Relaxed structures from a DFT study of MoF adsorbed on Mo(110) precovered with 8.9 C per nm²

They can include metastable forms and reference structures, such as a clean host or a free molecule. Learned potentials proposed many of the starting structures, and made any amorphous part.

A slab (C10FMo65), relaxed in rev-vdW-DF2 with the first 32 atoms held:
76
Lattice="10.9074 0 0 -3.6358 10.2836 0 0 0 25" pbc="T T F"
Mo 0 0 6
Mo 2.727 0 6
Mo 5.454 0 6
Mo 8.181 0 6
Mo -0.909 2.571 6
Mo 1.818 2.571 6
Mo 4.545 2.571 6
Mo 7.272 2.571 6
Mo -1.818 5.142 6
Mo 0.909 5.142 6
Mo 3.636 5.142 6
Mo 6.363 5.142 6
Mo -2.727 7.713 6
Mo 0 7.713 6
Mo 2.727 7.713 6
Mo 5.454 7.713 6
Mo 0.909 1.285 8.226
Mo 3.636 1.285 8.226
Mo 6.363 1.285 8.226
Mo 9.089 1.285 8.226
Mo 0 3.856 8.226
Mo 2.727 3.856 8.226
Mo 5.454 3.856 8.226
Mo 8.181 3.856 8.226
Mo -0.909 6.427 8.226
Mo 1.818 6.427 8.226
Mo 4.545 6.427 8.226
Mo 7.272 6.427 8.226
Mo -1.818 8.998 8.226
Mo 0.909 8.998 8.226
Mo 3.636 8.998 8.226
Mo 6.363 8.998 8.226
Mo 3.726 5.135 10.311
Mo 7.285 2.546 10.412
Mo 1.807 2.633 10.39
Mo 6.372 5.125 10.422
Mo 5.477 7.692 10.443
Mo 1.843 10.269 10.45
Mo 0.013 0.029 10.47
Mo 2.731 0.044 10.512
Mo 4.579 2.521 10.546
Mo -0.889 2.586 10.484
Mo 9.052 5.12 10.452
Mo 0.836 5.197 10.486
Mo -0.077 7.705 10.502
Mo 2.667 7.667 10.48
Mo 8.115 7.708 10.516
Mo 4.55 10.244 10.547
C 3.22 6.277 12.083
Mo 2.748 4.127 12.41
C 2.931 0.387 12.623
Mo -1.963 9.05 12.647
Mo 6.593 1.237 12.663
Mo 9.501 1.446 12.691
Mo 8.112 3.756 12.693
Mo 5.446 3.901 12.668
Mo -1.493 6.244 12.719
Mo 6.08 8.871 12.716
C 4.511 10.21 12.748
Mo 1.353 1.664 12.785
Mo 0.063 3.992 12.762
Mo 3.438 8.428 12.781
Mo 0.898 9.413 12.78
Mo 6.482 6.273 12.877
Mo 1.274 6.61 12.928
C 0.113 0.1 13.096
C -0.344 7.847 13.129
Mo 4.03 1.81 13.581
C 8.039 5.42 13.822
C 5.066 7.462 13.844
C 5.4 0.416 14.032
Mo 3.822 5.892 14.026
C 1.504 4.99 14.107
C 4.008 3.788 14.258
Mo 2.141 3.352 14.956
F 1.687 2.722 16.668

A slab (C10FMo65), relaxed in rev-vdW-DF2 with the first 32 atoms held:
76
Lattice="10.9074 0 0 -3.6358 10.2836 0 0 0 25" pbc="T T F"
Mo 0 0 6
Mo 2.727 0 6
Mo 5.454 0 6
Mo 8.181 0 6
Mo -0.909 2.571 6
Mo 1.818 2.571 6
Mo 4.545 2.571 6
Mo 7.272 2.571 6
Mo -1.818 5.142 6
Mo 0.909 5.142 6
Mo 3.636 5.142 6
Mo 6.363 5.142 6
Mo -2.727 7.713 6
Mo 0 7.713 6
Mo 2.727 7.713 6
Mo 5.454 7.713 6
Mo 0.909 1.285 8.226
Mo 3.636 1.285 8.226
Mo 6.363 1.285 8.226
Mo 9.089 1.285 8.226
Mo 0 3.856 8.226
Mo 2.727 3.856 8.226
Mo 5.454 3.856 8.226
Mo 8.181 3.856 8.226
Mo -0.909 6.427 8.226
Mo 1.818 6.427 8.226
Mo 4.545 6.427 8.226
Mo 7.272 6.427 8.226
Mo -1.818 8.998 8.226
Mo 0.909 8.998 8.226
Mo 3.636 8.998 8.226
Mo 6.363 8.998 8.226
Mo 5.377 0.037 10.347
Mo -3.541 10.264 10.268
Mo 1.791 2.558 10.39
Mo -1.783 5.15 10.404
Mo 0.015 7.715 10.438
Mo 5.484 7.727 10.356
Mo 4.502 2.573 10.496
Mo 7.225 2.588 10.544
Mo 0.897 5.136 10.543
Mo 3.619 5.138 10.543
Mo 6.358 5.176 10.517
Mo -2.681 7.656 10.524
Mo -0.919 10.272 10.479
Mo 9.957 2.594 10.586
Mo 2.748 7.723 10.579
Mo 4.482 10.273 10.568
C 9.791 0.817 11.72
C 2.98 9.367 11.855
Mo 6.439 9.117 12.44
Mo 3.505 1.18 12.61
Mo 2.243 3.613 12.64
Mo -1.855 8.959 12.646
Mo 6.102 0.985 12.666
Mo 5.281 3.78 12.651
Mo 8.188 4.269 12.704
C 6.575 5.532 12.666
Mo -0.73 6.44 12.687
Mo 4.943 6.716 12.706
Mo 0.929 8.949 12.686
Mo 0.759 1.255 12.768
C 0.743 4.979 12.772
C 3.674 5.055 12.934
Mo 2.186 6.482 12.9
C 7.042 2.668 13.051
Mo 8.765 1.457 13.265
Mo 3.767 8.954 13.732
Mo 7.582 6.877 13.778
Mo -0.498 3.73 13.861
C -1.778 5.489 14.166
C 2.082 8.071 14.162
C 5.74 8.083 14.157
C -0.424 1.664 14.446
Mo 6.485 9.968 14.91
F 6.549 9.557 16.747

A slab (C10Mo64), relaxed in rev-vdW-DF2 with the first 32 atoms held:
74
Lattice="10.9074 0 0 -3.6358 10.2836 0 0 0 25" pbc="T T F"
Mo 0 0 6
Mo 2.727 0 6
Mo 5.454 0 6
Mo 8.181 0 6
Mo -0.909 2.571 6
Mo 1.818 2.571 6
Mo 4.545 2.571 6
Mo 7.272 2.571 6
Mo -1.818 5.142 6
Mo 0.909 5.142 6
Mo 3.636 5.142 6
Mo 6.363 5.142 6
Mo -2.727 7.713 6
Mo 0 7.713 6
Mo 2.727 7.713 6
Mo 5.454 7.713 6
Mo 0.909 1.285 8.226
Mo 3.636 1.285 8.226
Mo 6.363 1.285 8.226
Mo 9.089 1.285 8.226
Mo 0 3.856 8.226
Mo 2.727 3.856 8.226
Mo 5.454 3.856 8.226
Mo 8.181 3.856 8.226
Mo -0.909 6.427 8.226
Mo 1.818 6.427 8.226
Mo 4.545 6.427 8.226
Mo 7.272 6.427 8.226
Mo -1.818 8.998 8.226
Mo 0.909 8.998 8.226
Mo 3.636 8.998 8.226
Mo 6.363 8.998 8.226
Mo 7.273 2.548 10.399
Mo 9.992 2.579 10.437
Mo 1.805 2.663 10.356
Mo 3.699 5.098 10.378
Mo 6.367 5.135 10.405
Mo 9.053 5.128 10.446
Mo 5.477 7.691 10.423
Mo 0.032 0.047 10.462
Mo 2.756 0.031 10.509
Mo 0.84 5.202 10.518
Mo -0.049 7.714 10.529
Mo 2.694 7.655 10.5
Mo 8.127 7.717 10.506
Mo 1.846 10.262 10.464
Mo 4.557 10.254 10.532
Mo 4.563 2.526 10.559
C 3.203 6.229 12.127
Mo 1.421 1.628 12.577
Mo 5.493 3.935 12.61
Mo 2.641 4.08 12.64
C 2.982 0.397 12.691
Mo 6.605 1.251 12.653
Mo 9.532 1.445 12.681
Mo 8.123 3.78 12.658
Mo -0.011 3.961 12.716
Mo -1.43 6.268 12.704
Mo 6.133 8.912 12.661
Mo -1.918 9.05 12.65
C 4.539 10.23 12.725
Mo 6.594 6.313 12.831
Mo 3.501 8.453 12.783
Mo 0.937 9.451 12.819
C 0.156 0.124 13.055
Mo 1.349 6.596 13.056
C -0.273 7.86 13.082
Mo 4.094 1.907 13.639
C 8.118 5.42 13.811
C 5.178 7.51 13.791
C 1.147 4.934 14.008
Mo 4.026 5.904 13.989
C 5.438 0.466 14.063
C 4.073 3.846 14.2
